Relaxed point defects in Mg2Sn2AsP3 (C2)

Each is one defect in a periodic cell, named by the atoms that it adds and removes. Nearby atoms may have rearranged, and its site needn't be the most stable one. Unless it was free, the lattice is the bulk crystal's, which may come from another functional.

N in place of one P atom (As6Mg12NP17Sn12, charge +2), loosely relaxed in r2SCAN+rVV10:
48
Lattice="3.795 -8.8666 5.2883 3.795 8.8666 5.2883 -5.3907 0 10.6078" pbc="T T T"
P 1.324 4.206 3.739
P 1.182 -1.538 3.856
Mg -0.589 0.161 4.61
As 3.605 -4.13 5.245
As 3.796 7.292 5.336
Mg 1.715 2.887 5.902
Mg 1.539 -2.835 6.075
P -0.185 1.432 6.76
Sn 4.459 -5.9 6.872
Sn 4.407 5.688 7.261
Sn 4.432 -0.051 7.396
P 2.626 -7.409 7.81
P 2.423 4.312 7.896
P 2.452 -1.493 8.002
Sn 0.622 -6.025 8.548
Sn 0.611 5.933 8.548
Sn 0.458 -0.103 8.658
P -1.471 -1.638 9.249
P 4.99 1.485 9.298
P -1.333 4.571 9.291
Mg 3.201 -3.1 9.837
Mg 2.952 2.899 9.933
Mg -3.253 -0.194 10.281
As 1.159 -4.543 10.621
As 1.312 7.369 10.604
As 0.856 1.481 10.68
N -3.317 1.932 10.751
Mg -1.391 2.829 11.121
Mg -0.894 -3.101 11.211
Mg 5.586 -0.028 11.243
P 3.677 -1.558 11.849
P 3.611 4.307 11.949
Sn 1.779 -0.057 12.568
Sn 1.644 5.718 12.604
Sn 1.773 -5.862 12.776
P -0.164 -1.595 13.142
P -0.35 4.24 13.12
Sn -2.157 5.78 13.897
Sn -2.292 -5.841 13.998
P 0.003 -7.009 14.339
Sn -2.001 -0.517 14.305
P 2.462 1.379 14.545
Mg 0.465 2.864 15.1
Mg 0.456 -2.935 15.251
As -1.568 1.411 15.913
Mg 2.93 -0.26 16.395
P 0.978 4.27 17.175
P 0.987 -1.505 17.317

N in place of one P atom (As6Mg12NP17Sn12, charge -2), loosely relaxed in r2SCAN+rVV10:
48
Lattice="3.795 -8.8666 5.2883 3.795 8.8666 5.2883 -5.3907 0 10.6078" pbc="T T T"
P 1.296 4.469 3.885
P 1.16 -1.445 3.96
Mg -0.841 0.306 4.193
As 3.75 1.45 5.257
As 3.791 7.554 5.413
As 3.8 -4.685 5.563
Mg 1.818 -2.99 5.938
Mg 1.721 3.001 5.884
P -0.193 1.414 6.536
Sn 4.405 -0.037 7.298
Sn 4.4 5.885 7.317
Sn 4.241 -6.43 7.707
N 2.065 -7.486 7.917
P 2.45 -1.507 7.924
P 2.44 4.384 7.917
Sn 0.524 -6.245 8.446
Sn 0.494 -0.032 8.521
Sn 0.48 5.841 8.582
P -1.412 -1.531 9.228
P 5.061 1.392 9.286
P -1.448 4.354 9.252
Mg 3.136 -3 9.88
Mg -3.295 0.026 9.943
Mg 3.144 2.943 9.886
As 1.101 -4.581 10.446
As 1.18 7.427 10.528
As 1.128 1.434 10.604
Mg -0.885 -3.047 11.228
Mg -0.869 2.977 11.34
Mg 5.509 0.197 11.577
P 3.635 -1.544 11.925
P -2.724 1.42 11.932
P 3.688 4.344 11.934
Sn 1.703 -5.979 12.569
Sn 1.648 -0.156 12.624
Sn 1.767 5.867 12.561
P -0.251 -7.422 13.244
P -0.263 -1.672 13.288
P -0.249 4.536 13.278
Sn -2.191 -0.115 13.823
Sn -2.194 -5.966 13.991
Sn -2.22 6.01 13.98
P 2.238 1.397 14.528
Mg 0.366 2.984 15.211
Mg 0.348 -3.11 15.341
Mg 2.893 -0.002 16.543
P 0.965 -1.487 17.229
P 0.947 4.369 17.291

N in place of one P atom (As6Mg12NP17Sn12, charge -1, atomic moments summing to 0.5 μB), loosely relaxed in r2SCAN+rVV10:
48
Lattice="3.795 -8.8666 5.2883 3.795 8.8666 5.2883 -5.3907 0 10.6078" pbc="T T T"
P 1.152 -1.45 3.946
P 1.179 4.322 3.922
Mg -0.806 0.244 4.273
As 3.803 1.448 5.304
As 3.717 7.426 5.348
As 3.761 -4.529 5.384
Mg 1.742 -2.95 5.947
Mg 1.752 2.939 5.969
P -0.194 1.398 6.562
Sn 4.412 -0.066 7.35
Sn 4.387 5.863 7.306
Sn 4.179 -6.214 7.403
N 2.405 -7.379 7.948
P 2.437 -1.52 7.944
P 2.437 4.384 7.945
Sn 0.67 -6.205 8.497
Sn 0.463 -0.063 8.539
Sn 0.485 5.86 8.583
P -1.459 -1.547 9.23
P -1.457 4.38 9.238
P 5.069 1.398 9.326
Mg 3.132 -2.958 9.935
Mg -3.386 -0.035 9.932
Mg 3.123 2.935 9.915
As 1.108 -4.533 10.511
As 1.162 7.418 10.547
As 1.069 1.452 10.587
Mg -0.904 -3.018 11.242
Mg -0.961 2.951 11.303
Mg 5.658 0.241 11.617
P 3.71 -1.461 11.94
P -2.861 1.4 11.965
P 3.697 4.318 11.967
Sn 1.701 -5.981 12.583
Sn 1.685 -0.097 12.609
Sn 1.745 5.827 12.564
P -0.261 -1.585 13.249
P -0.259 -7.427 13.25
P -0.262 4.437 13.253
Sn -2.218 -5.975 13.919
Sn -2.208 -0.093 13.882
Sn -2.266 5.837 13.941
P 2.344 1.396 14.53
Mg 0.438 2.949 15.196
Mg 0.382 -3.019 15.254
Mg 2.875 -0.039 16.569
P 0.944 -1.547 17.265
P 0.938 4.378 17.259

N in place of one P atom (As6Mg12NP17Sn12, charge +1, atomic moments summing to 0.5 μB), loosely relaxed in r2SCAN+rVV10:
48
Lattice="3.795 -8.8666 5.2883 3.795 8.8666 5.2883 -5.3907 0 10.6078" pbc="T T T"
P 1.325 4.223 3.752
P 1.249 -1.573 3.898
Mg -0.556 0.079 4.581
As 3.598 -4.161 5.247
As 3.839 7.31 5.354
Mg 1.747 2.883 5.907
Mg 1.574 -2.834 6.089
P -0.179 1.41 6.737
Sn 4.462 -5.909 6.887
Sn 4.392 -0.047 7.29
Sn 4.396 5.721 7.32
P 2.625 -7.432 7.81
P 2.417 4.307 7.914
P 2.461 -1.502 8.026
Sn 0.613 -6.049 8.553
Sn 0.595 5.911 8.57
Sn 0.465 -0.103 8.654
P 4.978 1.462 9.237
P -1.46 -1.626 9.284
P -1.369 4.557 9.285
Mg 3.204 -3.099 9.868
Mg 2.973 2.894 9.945
Mg -3.145 -0.173 10.522
As 1.166 -4.571 10.623
As 1.297 7.36 10.627
As 0.866 1.48 10.682
N -3.306 1.956 10.742
Mg -1.385 2.82 11.145
Mg 5.593 -0.026 11.204
Mg -0.844 -3.082 11.264
P 3.697 -1.559 11.869
P 3.621 4.317 11.964
Sn 1.74 -0.11 12.562
Sn 1.647 5.723 12.64
Sn 1.763 -5.908 12.778
P -0.349 4.245 13.138
P -0.164 -1.609 13.207
Sn -2.164 -0.189 13.796
Sn -2.145 5.8 13.917
Sn -2.288 -5.86 13.985
P 0.001 -7.078 14.353
P 2.435 1.372 14.524
Mg 0.432 2.866 15.145
Mg 0.42 -2.917 15.279
As -1.611 1.398 15.818
Mg 2.912 -0.259 16.373
P 0.979 4.302 17.188
P 0.99 -1.502 17.327

N in place of one P atom (As12Mg24NP35Sn24), relaxed in r2SCAN+rVV10:
96
Lattice="1.0996 8.8666 10.5922 -1.0996 8.8666 -10.5922 -12.9807 5.9111 0.0312" pbc="T T T"
Mg -2.991 9.146 -9.567
N -2.449 10.434 -7.942
P -8.937 13.244 -7.914
Sn -4.18 11.629 -7.388
Sn -10.92 14.684 -7.271
P -6.219 10.286 -6.684
P -12.957 13.341 -6.624
Mg -1.905 9.143 -6.319
Mg -8.167 11.801 -5.974
As -3.743 7.442 -5.355
As -3.756 13.204 -5.353
As -10.257 10.371 -5.298
As -10.303 16.228 -5.263
Mg -5.803 8.85 -4.61
Mg -12.33 11.86 -4.63
Mg -5.776 14.729 -4.619
Mg -12.322 17.733 -4.546
P -1.279 10.271 -4.045
P -1.231 4.391 -3.941
P -7.748 7.344 -3.939
P -7.716 13.241 -3.92
Sn -3.162 5.898 -3.326
Sn -9.677 8.833 -3.272
Sn -3.169 11.745 -3.283
Sn -9.673 14.692 -3.261
P -5.145 10.31 -2.632
P -11.637 13.237 -2.619
P -5.136 16.199 -2.637
P -11.656 19.21 -2.583
Sn -0.623 8.799 -2.084
Sn -0.629 2.894 -2.004
Sn -7.108 5.858 -1.998
Sn -7.094 11.766 -1.976
Sn -0.635 14.759 -1.969
Sn -7.102 17.652 -2.003
P -2.557 7.356 -1.364
P -2.561 13.252 -1.352
P -9.039 10.292 -1.314
P -9.052 16.198 -1.33
Mg -4.46 2.969 -0.715
Mg -10.982 5.9 -0.659
Mg -4.493 8.856 -0.656
Mg -10.994 11.775 -0.632
Mg -4.426 14.82 -0.633
Mg -10.964 17.732 -0.647
As -0.021 10.323 -0.048
As -6.462 13.298 0.035
As -6.476 19.195 -0.005
As -0.036 4.343 0.072
As -6.516 7.346 0.055
As -0.057 16.309 0.057
Mg -2.018 5.928 0.672
Mg -8.593 8.824 0.726
Mg -2.034 11.814 0.684
Mg -8.512 14.761 0.707
Mg -8.506 20.682 0.691
P -3.869 4.332 1.351
P -10.552 7.317 1.424
P -3.941 10.284 1.387
P -10.434 13.231 1.373
P -3.816 16.301 1.366
P -10.435 19.183 1.379
Sn -5.845 5.791 2.047
Sn -5.891 11.748 2.036
Sn -12.371 14.719 2.012
Sn -5.845 17.66 2.006
Sn -12.383 20.645 2.045
Sn -12.594 8.665 2.129
P -1.353 13.264 2.65
P -1.344 7.366 2.654
P -7.858 10.288 2.663
P -7.824 16.234 2.658
Sn -3.303 8.801 3.329
Sn -9.853 11.695 3.291
Sn -3.307 14.731 3.285
Sn -9.784 17.687 3.301
P -5.243 7.317 3.969
P -11.821 10.235 3.986
P -5.257 13.266 3.952
P -11.73 16.214 3.95
Mg -0.681 5.928 4.638
Mg -7.171 8.841 4.633
Mg -0.67 11.82 4.618
Mg -7.194 14.763 4.625
As -9.225 13.244 5.294
As -2.682 10.329 5.353
Mg -4.722 11.828 5.985
Mg -11.21 14.785 6
P -0.148 7.36 6.672
P -6.636 10.29 6.662
Sn -8.585 11.752 7.323
Sn -2.077 8.808 7.39
P -4.029 13.315 7.916
P -10.532 16.245 7.965
P -1.419 10.287 9.348
P -7.949 13.253 9.251
